Relaxed point defects in CuSBaSrF3 (P4/nmm)

Each is one defect in a periodic cell, named by the atoms that it adds and removes. Nearby atoms may have rearranged, and its site needn't be the most stable one. Unless it was free, the lattice is the bulk crystal's, which may come from another functional.

Sr in place of one S atom (Ba16Cu16F48S15Sr17, charge +4), relaxed in r2SCAN:
112
Lattice="8.1907 8.1907 0 -8.1907 8.1907 0 0 0 14.8421" pbc="T T T"
Cu -0.932 5.3 0.004
Cu 2.981 5.299 0.003
Cu 1.024 7.197 -0.001
Cu -1.005 9.214 0.005
Cu 3.053 9.214 0.004
Cu 1.024 11.232 -0.001
Cu -0.932 13.131 0.002
Cu 2.98 13.13 0.003
S -3.071 5.12 1.13
S 5.121 5.121 1.13
S 1.025 9.215 1.301
S 1.025 5.142 1.411
S -3.041 9.215 1.423
S 5.09 9.215 1.424
S 1.024 13.288 1.412
Sr 1.025 1.025 2.462
Ba -1.318 3.364 2.864
Ba -4.822 6.875 2.862
Ba 6.869 6.873 2.865
Ba -4.825 11.554 2.864
Ba -0.97 7.221 2.982
Ba 3.016 7.224 2.983
Ba -0.967 11.206 2.983
Ba 3.017 11.208 2.982
F -0.836 1.023 4.014
F 1.025 2.885 4.01
F -7.168 7.354 4.009
F -5.306 9.215 4.014
F -1.033 5.15 4.616
F 3.078 5.152 4.615
F -3.041 7.159 4.617
F 1.023 7.185 4.59
F 5.086 7.16 4.616
F -1.005 9.213 4.591
F 3.053 9.217 4.591
F 1.025 11.245 4.59
F -3.038 11.27 4.616
F 5.087 11.273 4.616
F -1.03 13.278 4.615
F 3.079 13.282 4.615
Sr 1.024 1.025 5.956
Sr 1.023 5.173 6.034
Sr -3.019 9.215 6.033
Sr 5.066 9.216 6.033
Sr 1.025 13.257 6.034
Sr -3.072 5.12 6.114
Sr 5.119 5.119 6.113
Sr 1.024 9.215 6.077
F -0.999 1.023 7.285
F 1.025 3.047 7.285
F -7.168 7.192 7.284
F -5.144 9.216 7.286
F -1.003 5.11 7.459
F 3.051 5.112 7.458
F -3.08 7.188 7.459
F 1.023 7.155 7.454
F 5.127 7.188 7.458
F -1.035 9.214 7.454
F 3.083 9.215 7.454
F -3.079 11.242 7.458
F 5.128 11.241 7.459
F 1.025 11.274 7.454
F -1.003 13.318 7.458
F 3.05 13.319 7.459
Sr 3.06 3.06 8.85
Sr 7.179 7.179 8.85
Sr -1.01 3.059 8.85
Sr -5.132 7.181 8.85
Sr -1.031 7.159 8.888
Sr 3.079 7.159 8.887
Sr -1.031 11.27 8.887
Sr 3.079 11.27 8.888
F -1.005 1.023 10.289
F -3.045 3.089 10.328
F 1.025 3.054 10.289
F -5.102 5.146 10.33
F -1.04 5.093 10.33
F 3.089 5.093 10.33
F -3.097 7.149 10.328
F 5.146 7.148 10.328
F -7.168 7.185 10.289
F 1.025 7.157 10.303
F -5.138 9.216 10.289
F -1.033 9.215 10.303
F 3.08 9.214 10.303
F -3.097 11.281 10.328
F 1.023 11.272 10.303
F -1.041 13.336 10.33
Ba 1.024 1.024 11.95
Ba -3.071 5.12 11.949
Ba 1.024 5.121 11.855
Ba 5.12 5.119 11.949
Ba -3.07 9.215 11.853
Ba 1.024 9.215 11.886
Ba 5.118 9.214 11.853
Ba 1.023 13.308 11.855
S -0.996 7.195 13.51
S 3.045 7.195 13.509
S -0.997 11.234 13.51
S 3.045 11.234 13.511
S 7.219 7.225 13.746
S -5.171 11.204 13.746
S -0.969 3.01 13.75
S -5.174 7.228 13.75
Cu 1.026 3.446 14.746
Cu 1.022 14.984 14.747
Cu -2.897 7.255 14.836
Cu 4.945 7.256 14.837
Cu -4.731 9.217 14.756
Cu 6.779 9.211 14.757
Cu -2.897 11.175 14.837
Cu 4.946 11.173 14.837

Sr in place of one S atom (Ba16Cu16F48S15Sr17, charge -2), relaxed in r2SCAN:
112
Lattice="8.1907 8.1907 0 -8.1907 8.1907 0 0 0 14.8421" pbc="T T T"
Cu -0.968 9.214 0.003
Cu 3.021 9.214 0.003
Cu 1.038 3.096 0.41
Cu 0.99 15.328 0.409
Cu -0.212 1.034 0.614
Cu -5.942 9.201 0.617
S -3.071 5.119 1.116
S 5.12 5.12 1.119
S -2.97 9.216 1.244
S 5.022 9.215 1.247
S 1.023 5.29 1.299
S 1.026 9.215 1.316
S 1.025 13.14 1.301
Ba -1.276 3.287 2.724
Ba -4.868 6.956 2.718
Ba 6.911 6.957 2.73
Ba -4.865 11.47 2.723
Ba -1.007 7.208 2.828
Ba 3.052 7.207 2.829
Ba -1.003 11.222 2.829
Ba 3.054 11.223 2.83
Sr 1.022 1.025 3.099
F -0.986 1.027 4.493
F 1.024 3.028 4.467
F -7.171 7.212 4.468
F 1.022 7.181 4.526
F -5.16 9.215 4.492
F -1.014 9.214 4.541
F 3.062 9.216 4.541
F 1.026 11.249 4.526
F -1.028 5.156 4.558
F 3.075 5.154 4.557
F -3.025 7.17 4.567
F 5.064 7.17 4.572
F -3.019 11.259 4.57
F 5.069 11.262 4.57
F -1.028 13.274 4.559
F 3.074 13.277 4.557
Sr 1.023 5.123 5.936
Sr 1.024 13.307 5.936
Sr -3.072 5.121 5.989
Sr 5.118 5.119 5.991
Sr -3.069 9.214 5.951
Sr 1.024 9.215 5.958
Sr 5.116 9.216 5.953
Sr 1.024 1.025 6.2
F -3.057 3.065 7.42
F 1.024 3.084 7.437
F -5.128 5.131 7.415
F -1.016 5.108 7.415
F 3.063 5.109 7.415
F -3.086 7.175 7.42
F 1.024 7.165 7.391
F 5.133 7.175 7.421
F -5.109 9.216 7.447
F -1.028 9.215 7.398
F 3.075 9.215 7.399
F 7.156 9.214 7.447
F -3.085 11.254 7.42
F 1.024 11.266 7.391
F -1.016 13.321 7.414
F 1.024 15.346 7.436
Sr -1.026 3.075 8.931
Sr 3.076 3.076 8.93
Sr -5.115 7.165 8.931
Sr -1.024 7.173 8.856
Sr 3.072 7.173 8.857
Sr 7.163 7.163 8.93
Sr -1.024 11.256 8.855
Sr 3.073 11.256 8.856
F -0.986 1.022 10.339
F 1.025 3.039 10.325
F -1.016 5.14 10.252
F 3.065 5.141 10.252
F -7.166 7.2 10.324
F -3.058 7.185 10.268
F 1.023 7.168 10.253
F 5.106 7.183 10.268
F -5.154 9.216 10.339
F -1.04 9.215 10.273
F 3.089 9.215 10.273
F -3.056 11.246 10.269
F 5.106 11.245 10.269
F 1.025 11.261 10.252
F -1.016 13.288 10.251
F 3.066 13.289 10.251
Ba -3.071 5.121 11.927
Ba 1.025 5.109 11.937
Ba 5.121 5.12 11.927
Ba 1.025 9.214 11.901
Ba 1.026 13.322 11.936
Ba -3.104 9.214 11.978
Ba 5.154 9.213 11.977
Ba -7.164 9.213 12.181
S -1.105 3.196 13.435
S 3.154 3.199 13.437
S -5.034 7.042 13.438
S -1.102 15.23 13.436
S -0.988 7.204 13.476
S 3.042 7.204 13.476
S -0.989 11.225 13.477
S 3.04 11.224 13.475
Cu -0.916 5.135 14.743
Cu 2.963 5.136 14.744
Cu -3.063 7.265 14.737
Cu 5.117 7.265 14.739
Cu -3.066 11.165 14.737
Cu 5.116 11.165 14.738
Cu -0.917 13.291 14.744
Cu 2.961 13.292 14.742
Cu 1.028 7.236 14.754
Cu 1.027 11.198 14.755

Sr in place of one S atom (Ba16Cu16F48S15Sr17, charge +1, atomic moments summing to 0.5 μB), relaxed in r2SCAN:
112
Lattice="8.1907 8.1907 0 -8.1907 8.1907 0 0 0 14.8421" pbc="T T T"
Cu 1.028 2.796 0.12
Cu -7.161 7.423 0.11
Cu -0.688 1.015 0.208
Cu -5.442 9.208 0.208
S -3.071 5.121 1.129
S 5.119 5.12 1.129
S 1.024 5.058 1.281
S -3.004 9.214 1.304
S 1.022 9.216 1.256
S 5.046 9.213 1.303
S 1.026 13.376 1.279
Ba -1.3 3.292 2.762
Ba -4.84 6.943 2.767
Ba 6.887 6.945 2.766
Ba -4.843 11.485 2.766
Ba -0.976 7.197 2.872
Ba 3.021 7.2 2.871
Sr -7.166 9.212 2.858
Ba -0.975 11.231 2.87
Ba 3.023 11.232 2.871
F -0.948 1.022 4.317
F 1.027 2.972 4.286
F -7.168 7.263 4.289
F -5.193 9.214 4.317
F -1.028 5.137 4.546
F 3.078 5.141 4.547
F 1.023 7.174 4.533
F -1.009 9.214 4.527
F 3.056 9.218 4.528
F 1.024 11.257 4.532
F -1.031 13.29 4.547
F 3.077 13.291 4.548
F -3.022 7.158 4.555
F 5.067 7.16 4.554
F -3.021 11.271 4.554
F 5.071 11.272 4.552
Sr -3.071 5.119 6.022
Sr 1.025 5.131 5.956
Sr 5.119 5.12 6.021
Sr -3.052 9.215 5.961
Sr 1.024 9.215 5.995
Sr 5.1 9.216 5.961
Sr 1.023 13.3 5.956
Sr 1.025 1.025 6.105
F 1.025 3.074 7.37
F -1.012 5.113 7.419
F 3.061 5.114 7.419
F -7.167 7.166 7.37
F -3.077 7.178 7.42
F 1.024 7.156 7.408
F 5.125 7.178 7.419
F -5.116 9.216 7.374
F -1.032 9.215 7.411
F 3.079 9.215 7.411
F 7.164 9.215 7.374
F -3.077 11.253 7.419
F 1.023 11.275 7.407
F 5.125 11.252 7.42
F -1.013 13.317 7.419
F 3.06 13.316 7.419
Sr -1.034 3.081 8.877
Sr 3.082 3.082 8.877
Sr -5.108 7.158 8.877
Sr -1.023 7.167 8.87
Sr 3.072 7.167 8.87
Sr 7.156 7.159 8.877
Sr -1.023 11.264 8.87
Sr 3.071 11.263 8.87
F -1.012 1.025 10.287
F -3.067 3.078 10.303
F 1.024 3.059 10.285
F -5.113 5.126 10.304
F -1.029 5.114 10.304
F 3.078 5.114 10.304
F -7.167 7.18 10.285
F -3.075 7.161 10.303
F 1.025 7.152 10.293
F 5.124 7.161 10.303
F -5.13 9.215 10.286
F -1.037 9.216 10.294
F 3.085 9.215 10.295
F -3.076 11.271 10.303
F 1.023 11.278 10.293
F -1.03 13.317 10.304
Ba 1.025 5.093 11.93
Ba -3.094 9.216 11.93
Ba 1.024 9.215 11.909
Ba 5.142 9.215 11.932
Ba 1.023 13.336 11.928
Ba 1.024 1.024 11.965
Ba -3.07 5.119 11.955
Ba 5.119 5.12 11.956
S -0.996 7.181 13.501
S 3.042 7.18 13.501
S -0.999 11.25 13.504
S 3.043 11.251 13.501
S -1.032 3.058 13.61
S -5.109 7.179 13.6
S 7.159 7.179 13.605
S -5.113 11.251 13.603
Cu -3.015 11.157 14.75
Cu -0.936 5.189 14.765
Cu 2.988 5.187 14.768
Cu 1.023 7.148 14.813
Cu -3.009 7.268 14.75
Cu 5.054 7.265 14.752
Cu -1.032 9.212 14.832
Cu 3.074 9.214 14.829
Cu 5.054 11.158 14.751
Cu 1.024 11.28 14.809
Cu -0.938 13.244 14.766
Cu 2.987 13.243 14.766

Sr in place of one S atom (Ba16Cu16F48S15Sr17, charge -1, atomic moments summing to 0.5 μB), relaxed in r2SCAN:
112
Lattice="8.1907 8.1907 0 -8.1907 8.1907 0 0 0 14.8421" pbc="T T T"
Cu 1.064 3.108 0.333
Cu 0.937 15.314 0.357
Cu -0.231 1.055 0.503
Cu -5.997 9.182 0.505
S -3.069 5.118 1.134
S 5.121 5.122 1.136
S 1.026 5.295 1.316
S -3.003 9.219 1.275
S 1.041 9.215 1.311
S 5.103 9.213 1.273
S 1.024 13.135 1.321
Ba -1.243 3.32 2.746
Ba -4.895 6.934 2.727
Ba -4.886 11.493 2.74
Ba -1.258 15.113 2.764
Ba -1.003 7.216 2.855
Ba 3.053 7.213 2.858
Ba -0.999 11.213 2.859
Ba 3.059 11.218 2.857
Sr 1.017 1.023 3.069
F 1.019 3.03 4.435
F -7.172 7.21 4.436
F -5.184 9.218 4.45
F -0.972 1.023 4.451
F 1.024 7.184 4.536
F 1.03 11.245 4.536
F -1.032 5.167 4.561
F 3.076 5.158 4.558
F -3.048 7.168 4.559
F 5.079 7.166 4.574
F -1.017 9.212 4.555
F 3.067 9.217 4.552
F -3.038 11.26 4.567
F 5.093 11.265 4.565
F -1.031 13.26 4.567
F 3.077 13.275 4.555
Sr -3.074 5.123 6.002
Sr 1.023 5.129 5.95
Sr 5.116 5.116 6.007
Sr -3.075 9.213 5.957
Sr 1.024 9.215 5.983
Sr 5.119 9.217 5.961
Sr 1.026 13.3 5.95
Sr 1.023 1.025 6.192
F -3.06 3.066 7.42
F 1.022 3.083 7.421
F -5.128 5.129 7.416
F -1.016 5.111 7.416
F 3.06 5.11 7.415
F -3.085 7.175 7.419
F 1.023 7.161 7.401
F 5.131 7.175 7.42
F -5.113 9.214 7.43
F -1.034 9.214 7.405
F 3.08 9.215 7.406
F 7.159 9.215 7.43
F -3.086 11.252 7.42
F 1.024 11.268 7.401
F -1.015 13.318 7.415
F 1.025 15.347 7.421
Sr -1.031 3.081 8.912
Sr 3.077 3.079 8.912
Sr -5.112 7.159 8.912
Sr -1.028 7.172 8.861
Sr 3.073 7.173 8.859
Sr -1.027 11.255 8.859
Sr 3.075 11.258 8.861
Sr -1.031 15.348 8.911
F -0.991 1.023 10.312
F 1.024 3.045 10.305
F -1.024 5.134 10.265
F 3.068 5.135 10.259
F -7.166 7.193 10.304
F -3.066 7.177 10.28
F 1.023 7.167 10.262
F 5.112 7.177 10.275
F -5.15 9.214 10.315
F -1.044 9.214 10.282
F 3.093 9.214 10.28
F -3.065 11.249 10.276
F 1.026 11.262 10.261
F 5.114 11.253 10.28
F -1.02 13.293 10.259
F 3.074 13.297 10.265
Ba -3.07 5.121 11.945
Ba 1.025 5.108 11.928
Ba 1.025 9.215 11.9
Ba -3.071 13.308 11.931
Ba 1.026 13.322 11.926
Ba -3.108 9.215 11.965
Ba 5.159 9.214 11.959
Ba -7.165 9.213 12.099
S -1.072 3.167 13.491
S 3.128 3.188 13.477
S -5.064 7.075 13.507
S -0.993 7.203 13.489
S 3.056 7.209 13.487
S -0.995 11.222 13.488
S 3.053 11.224 13.488
S -1.074 15.239 13.466
Cu -0.91 5.148 14.745
Cu 2.964 5.154 14.747
Cu -3.046 7.271 14.743
Cu 5.117 7.263 14.741
Cu -3.059 11.165 14.74
Cu 5.103 11.163 14.743
Cu -0.92 13.276 14.748
Cu 2.951 13.279 14.742
Cu 1.035 7.236 14.76
Cu -0.99 9.214 14.84
Cu 3.07 9.215 14.832
Cu 1.031 11.205 14.762

Sr in place of one Cu atom (Ba16Cu15F48S16Sr17, charge +1), loosely relaxed in r2SCAN:
112
Lattice="8.1907 8.1907 0 -8.1907 8.1907 0 0 0 14.8421" pbc="T T T"
Cu 0.814 3.229 0.012
Cu -1.028 5.115 0.013
Cu 3.073 5.278 0.022
Cu 3.074 9.215 0.003
Cu 3.063 13.144 0.019
Cu -1.03 13.3 0.012
S -3.081 5.085 1.324
S 1.028 5.151 1.316
S 5.115 5.152 1.324
S 1.07 9.214 1.332
S 5.074 9.216 1.331
S 1.03 13.268 1.339
S 0.766 1.049 1.382
S -2.819 9.216 1.367
Ba 3.072 7.194 2.931
Ba 3.072 11.232 2.934
Ba -1.069 3.088 2.965
Ba 3.069 3.149 2.995
Ba -5.118 7.093 2.998
Ba -0.982 7.157 2.955
Ba 7.127 7.158 2.954
Ba -0.986 11.272 2.96
F -5.119 9.216 4.514
F 1.022 3.084 4.555
F -1.024 5.124 4.577
F 3.071 5.137 4.567
F -3.07 7.158 4.552
F 1.043 7.164 4.566
F 5.102 7.166 4.565
F -1.013 9.213 4.565
F 3.072 9.212 4.563
F 7.155 9.216 4.565
F -3.073 11.272 4.554
F 1.042 11.263 4.568
F 5.097 11.266 4.572
F -1.024 13.312 4.573
F 3.072 13.295 4.567
F 1.024 15.349 4.552
Sr 1.021 1.025 5.984
Sr -3.069 5.116 6.006
Sr 1.023 5.124 6.005
Sr 5.121 5.124 6.003
Sr -3.069 9.215 5.984
Sr 1.029 9.213 5.996
Sr 5.114 9.214 5.996
Sr 1.022 13.306 6.003
F -1.02 1.024 7.417
F -3.071 3.071 7.42
F 1.028 3.069 7.42
F -5.12 5.123 7.423
F -1.023 5.119 7.42
F 3.072 5.116 7.424
F -7.163 7.17 7.418
F -3.075 7.171 7.42
F 1.025 7.167 7.42
F 5.118 7.167 7.419
F -5.119 9.215 7.421
F -1.027 9.214 7.417
F 3.072 9.213 7.42
F -3.075 11.259 7.419
F 1.025 11.262 7.418
F -1.024 13.31 7.418
Sr -1.027 3.074 8.835
Sr -1.019 7.164 8.835
Sr 3.072 7.17 8.844
Sr 7.162 7.164 8.832
Sr -1.019 11.264 8.832
Sr 3.072 11.256 8.842
Sr 3.072 3.076 8.856
Sr -5.119 7.163 8.855
F 1.015 3.072 10.287
F -1.023 5.119 10.267
F 3.072 5.13 10.28
F -3.062 7.167 10.287
F 1.021 7.183 10.273
F 5.123 7.185 10.271
F -5.119 9.214 10.328
F -1.009 9.214 10.272
F 3.072 9.214 10.278
F 7.152 9.214 10.271
F 1.022 11.24 10.267
F 5.122 11.243 10.271
F -3.06 11.263 10.286
F -1.025 13.31 10.263
F 3.072 13.297 10.275
F 1.013 15.357 10.285
Ba 0.951 1.023 11.843
Ba -2.999 9.217 11.845
Ba -3.061 5.078 11.88
Ba 1.015 5.156 11.887
Ba 5.131 5.16 11.885
Ba 1.052 9.213 11.905
Ba 5.092 9.214 11.906
Ba 1.012 13.264 11.875
S -1.066 3.069 13.504
S 3.081 3.324 13.479
S -5.124 6.907 13.479
S -0.989 7.176 13.513
S 3.074 7.213 13.515
S 7.139 7.179 13.524
S 3.071 11.213 13.513
S -0.987 11.258 13.515
Cu -2.886 6.977 14.833
Cu 1.051 7.196 14.837
Cu 5.096 7.194 14.837
Sr -5.127 9.209 14.823
Cu -0.863 9.214 14.824
Cu 7.011 9.227 14.826
Cu 1.049 11.231 14.836
Cu 5.092 11.234 14.837
Cu -2.893 11.431 14.841
Cu 0.854 15.124 14.822

Cu in place of one F atom (Ba16Cu17F47S16Sr16, charge +2), relaxed in r2SCAN:
112
Lattice="8.1907 8.1907 0 -8.1907 8.1907 0 0 0 14.8421" pbc="T T T"
Cu -1.023 1.05 -0.001
Cu -1.011 5.139 0.005
Cu 3.077 5.194 0.003
Cu 1.04 7.212 0
Cu 5.108 7.212 0.001
Cu -1.021 9.241 0
Cu 3.074 9.23 0.013
Cu 1.03 11.241 0
Cu 5.11 11.241 -0.001
Cu -1.033 13.329 0.005
S 1.033 1.051 1.324
S -3.058 5.123 1.278
S 1.024 5.136 1.289
S 5.124 5.137 1.29
S -3.082 9.242 1.321
S 1.024 9.236 1.316
S 5.121 9.237 1.317
S 1.013 13.314 1.278
Ba -5.12 7.126 2.543
Ba 3.076 3.173 2.771
Ba -1.023 3.086 2.876
Ba -1.005 7.178 2.882
Ba 3.072 7.188 2.899
Ba 7.147 7.18 2.883
Ba -1.021 11.277 2.876
Ba 3.071 11.297 2.907
F 1.14 2.95 4.534
F -3.095 3.112 4.547
F -1.002 5.124 4.545
F 3.075 5.105 4.518
F 1.029 7.154 4.547
F 5.116 7.159 4.549
F -7.044 7.317 4.484
F -3.203 7.322 4.482
F -0.934 9.229 4.526
F 3.07 9.241 4.525
F 7.077 9.235 4.527
F -3.169 11.152 4.537
F 1.047 11.304 4.548
F -1.045 13.319 4.545
F -5.118 5.385 4.647
Cu -5.121 7.116 5.645
Sr 0.752 1.058 6.032
Sr -2.957 5.055 6.028
Sr 1.063 5.107 5.974
Sr 5.084 5.111 5.976
Sr -2.8 9.248 6.032
Sr 1.083 9.204 5.989
Sr 5.059 9.207 5.989
Sr 0.908 13.248 6.028
F -5.119 8.763 6.689
F -3.066 3.08 7.441
F -5.121 5.149 7.367
F -0.958 5.077 7.443
F 3.073 5.126 7.426
F 1.037 7.147 7.415
F -3.008 7.158 7.408
F 5.11 7.153 7.417
F 3.07 9.227 7.439
F 1.014 11.27 7.439
F -1.088 13.272 7.446
F 0.96 15.356 7.409
F 1.081 2.999 7.454
F -0.921 9.222 7.482
F 7.064 9.228 7.482
F -3.131 11.183 7.456
Sr -1.027 3.077 8.936
Sr 3.07 3.186 8.934
Sr -5.119 7.111 8.887
Sr -0.981 7.148 8.908
Sr 3.072 7.188 8.882
Sr 7.125 7.151 8.909
Sr -1.023 11.267 8.935
Sr 3.07 11.265 8.885
F -5.12 9.226 10.115
F -1.008 1.017 10.322
F -3.076 3.091 10.318
F 1.035 3.099 10.332
F -5.119 5.127 10.302
F -1.025 5.127 10.338
F 3.07 5.155 10.336
F -7.151 7.163 10.293
F -3.087 7.166 10.292
F 1.036 7.173 10.32
F 5.107 7.174 10.319
F -1.04 9.209 10.323
F 3.07 9.231 10.306
F -3.086 11.291 10.332
F 1.025 11.282 10.318
F -1.025 13.318 10.338
Ba -7.146 9.222 11.921
Ba -3.092 9.224 11.922
Ba 1.025 9.23 11.945
Ba 5.118 9.23 11.945
Ba -3.072 5.129 11.965
Ba 1.021 5.146 11.982
Ba 5.122 5.146 11.981
Ba 1.024 13.319 11.966
S 3.071 11.255 13.538
S -1.019 3.08 13.56
S 3.072 3.11 13.554
S -5.119 7.187 13.628
S -1.015 7.191 13.558
S 3.073 7.195 13.562
S 7.16 7.19 13.557
S -1.029 11.271 13.56
Cu 1.001 3.066 14.83
Cu -2.995 7.234 14.788
Cu -5.128 9.314 14.773
Cu -3.049 11.257 14.83
Cu 3.075 13.192 14.833
Cu 0.947 15.427 14.789

Cu in place of one F atom (Ba16Cu17F47S16Sr16, charge +1, atomic moments summing to 0.5 μB), relaxed in r2SCAN:
112
Lattice="8.1907 8.1907 0 -8.1907 8.1907 0 0 0 14.8421" pbc="T T T"
Cu -1.039 1.041 0
Cu -0.966 5.127 0.003
Cu 3.075 5.142 0.009
Cu 1.045 7.147 0
Cu 5.099 7.149 -0.001
Cu -1.007 9.234 0.001
Cu 3.075 9.188 0.004
Cu -1.08 13.316 0.004
S -3.027 5.068 1.239
S 0.982 13.258 1.24
S 1.017 1.017 1.292
S 1.036 5.102 1.316
S -3.063 9.209 1.292
S 1.023 9.193 1.311
S 5.122 9.194 1.312
S -3.08 13.293 1.316
Ba -5.118 7.027 2.42
Ba -1.021 3.063 2.901
Ba -1.021 7.163 2.904
Ba 3.073 7.156 2.908
Ba -5.119 11.258 2.875
Ba -1.025 11.252 2.901
Ba 3.072 11.263 2.911
Ba -1.023 15.354 2.905
F -3.08 3.082 4.543
F -1.023 5.117 4.541
F 3.073 5.096 4.531
F -5.121 5.23 4.483
F -7.087 7.198 4.518
F -3.151 7.2 4.515
F 1.021 7.168 4.541
F 5.124 7.168 4.541
F 3.073 9.217 4.537
F 1.031 11.27 4.544
F -1.024 13.306 4.541
F 1.077 3.016 4.558
F -1.004 9.21 4.564
F 7.15 9.211 4.563
F -3.125 11.201 4.556
Cu -5.119 7.691 5.143
Sr -3.056 5.105 5.986
Sr 1.03 5.133 5.984
Sr 5.114 5.132 5.984
Sr 1.055 9.214 5.99
Sr 5.09 9.216 5.99
Sr 1.007 13.294 5.987
Sr 0.864 1.113 6.106
Sr -2.911 9.301 6.107
F -3.084 3.09 7.425
F -1.032 5.13 7.427
F 3.072 5.12 7.417
F -5.122 5.153 7.39
F -7.187 7.197 7.404
F -3.056 7.194 7.405
F 1.028 7.163 7.42
F 5.118 7.165 7.419
F 3.072 9.223 7.43
F -5.122 9.279 7.411
F 1.033 11.277 7.425
F -1.017 13.319 7.428
F 0.986 3.119 7.467
F -0.944 9.236 7.488
F 7.088 9.241 7.488
F -3.035 11.307 7.467
Sr -1.054 3.105 8.913
Sr 3.072 3.101 8.889
Sr -5.121 7.186 8.862
Sr -1.01 7.162 8.889
Sr 3.073 7.171 8.866
Sr 7.153 7.163 8.889
Sr -0.994 11.294 8.914
Sr 3.07 11.278 8.873
F -1.021 1.031 10.318
F -3.089 3.091 10.323
F 1.021 3.078 10.316
F -5.122 5.142 10.303
F -1.033 5.135 10.333
F 3.072 5.131 10.309
F -7.161 7.17 10.302
F -3.08 7.171 10.301
F 1.031 7.163 10.303
F 5.113 7.163 10.304
F -5.119 9.221 10.301
F -1.027 9.22 10.319
F 3.072 9.22 10.294
F -3.069 11.267 10.316
F 1.04 11.278 10.324
F -1.015 13.324 10.333
Ba 1.026 1.027 11.939
Ba 1.029 5.121 11.946
Ba 5.115 5.121 11.946
Ba -3.073 9.217 11.94
Ba 1.028 9.21 11.932
Ba 5.116 9.211 11.931
Ba -3.08 5.131 11.96
Ba 1.031 13.32 11.96
S -1.019 3.067 13.542
S 3.073 3.094 13.548
S -0.983 7.17 13.53
S 7.127 7.168 13.529
S 3.072 11.217 13.52
S -1.027 11.257 13.541
S 3.072 7.162 13.553
S -5.118 7.165 13.66
Cu 1 3.072 14.834
Cu -2.935 7.182 14.767
Cu -5.12 9.333 14.82
Cu 1.026 11.187 14.841
Cu 5.117 11.187 14.84
Cu -3.045 11.262 14.836
Cu 3.075 13.143 14.797
Cu 0.886 15.373 14.767

Cu in place of one S atom (Ba16Cu17F48S15Sr16, charge +1), loosely relaxed in r2SCAN:
112
Lattice="8.1907 8.1907 0 -8.1907 8.1907 0 0 0 14.8421" pbc="T T T"
Cu 1.025 7.181 0.016
Cu -1.029 9.215 0.018
Cu 3.076 9.211 0.018
Cu 1.022 11.25 0.018
Cu 1.023 1.023 0.948
S -3.072 5.119 1.29
S 1.024 5.12 1.304
S 5.12 5.119 1.289
S -3.077 9.216 1.333
S 1.024 9.214 1.298
S 5.125 9.215 1.332
S 1.024 13.311 1.306
Ba -1.045 3.093 2.929
Ba 3.093 3.094 2.929
Ba -5.098 7.146 2.928
Ba 7.146 7.145 2.93
Ba -1.023 7.169 2.953
Ba 3.07 7.168 2.953
Ba -1.023 11.26 2.954
Ba 3.071 11.26 2.953
F -1.015 1.024 4.526
F 1.024 3.064 4.525
F -7.166 7.175 4.525
F -5.128 9.215 4.526
F -3.069 3.073 4.559
F -5.117 5.121 4.557
F -1.025 5.118 4.557
F 3.073 5.118 4.557
F -3.074 7.166 4.56
F 1.024 7.166 4.559
F 5.121 7.166 4.56
F -1.025 9.215 4.561
F 3.073 9.215 4.56
F -3.074 11.264 4.56
F 1.024 11.263 4.558
F -1.025 13.312 4.558
Sr 1.024 1.024 5.992
Sr -3.071 5.12 6.006
Sr 1.024 5.117 5.997
Sr 5.119 5.12 6.006
Sr -3.074 9.215 5.999
Sr 1.024 9.215 6.005
Sr 5.122 9.215 5.998
Sr 1.024 13.313 5.996
F -1.021 1.024 7.428
F -3.068 3.07 7.437
F 1.025 3.069 7.426
F -5.121 5.123 7.436
F -1.021 5.116 7.436
F 3.07 5.117 7.436
F -7.167 7.169 7.427
F -3.075 7.169 7.437
F 1.024 7.163 7.433
F 5.123 7.168 7.437
F -5.122 9.216 7.427
F -1.027 9.215 7.435
F 3.076 9.215 7.435
F -3.074 11.262 7.437
F 1.024 11.267 7.433
F -1.022 13.313 7.436
Sr -1.019 3.069 8.866
Sr 3.068 3.069 8.866
Sr -5.123 7.171 8.866
Sr -1.025 7.165 8.863
Sr 3.073 7.165 8.864
Sr 7.171 7.17 8.867
Sr -1.025 11.265 8.864
Sr 3.073 11.265 8.863
F -1.019 1.024 10.322
F -3.067 3.078 10.316
F 1.024 3.069 10.323
F -5.115 5.124 10.319
F -1.027 5.115 10.32
F 3.076 5.115 10.319
F -7.166 7.17 10.323
F -3.076 7.161 10.317
F 1.024 7.168 10.306
F 5.124 7.162 10.317
F -5.123 9.215 10.321
F -1.021 9.215 10.304
F 3.07 9.215 10.305
F -3.075 11.268 10.317
F 1.024 11.262 10.306
F -1.027 13.314 10.319
Ba 1.024 1.024 11.949
Ba -3.071 5.119 11.936
Ba 1.024 5.132 11.91
Ba 5.119 5.119 11.934
Ba -3.058 9.215 11.904
Ba 1.024 9.215 11.922
Ba 5.107 9.215 11.904
Ba 1.024 13.297 11.91
S -1.02 7.18 13.543
S 3.068 7.179 13.541
S -1.019 11.25 13.542
S 3.067 11.249 13.543
S -1.013 3.057 13.607
S -5.131 7.18 13.607
S 7.178 7.18 13.605
S -5.131 11.249 13.606
Cu 1.024 3.219 14.773
Cu -1.028 5.185 14.836
Cu 3.075 5.183 14.836
Cu -3.011 7.175 14.839
Cu 5.059 7.176 14.838
Cu -4.959 9.216 14.761
Cu 7.006 9.211 14.761
Cu -3.011 11.254 14.836
Cu 5.057 11.253 14.838
Cu -1.025 13.246 14.836
Cu 3.074 13.244 14.837
Cu 1.021 15.209 14.773
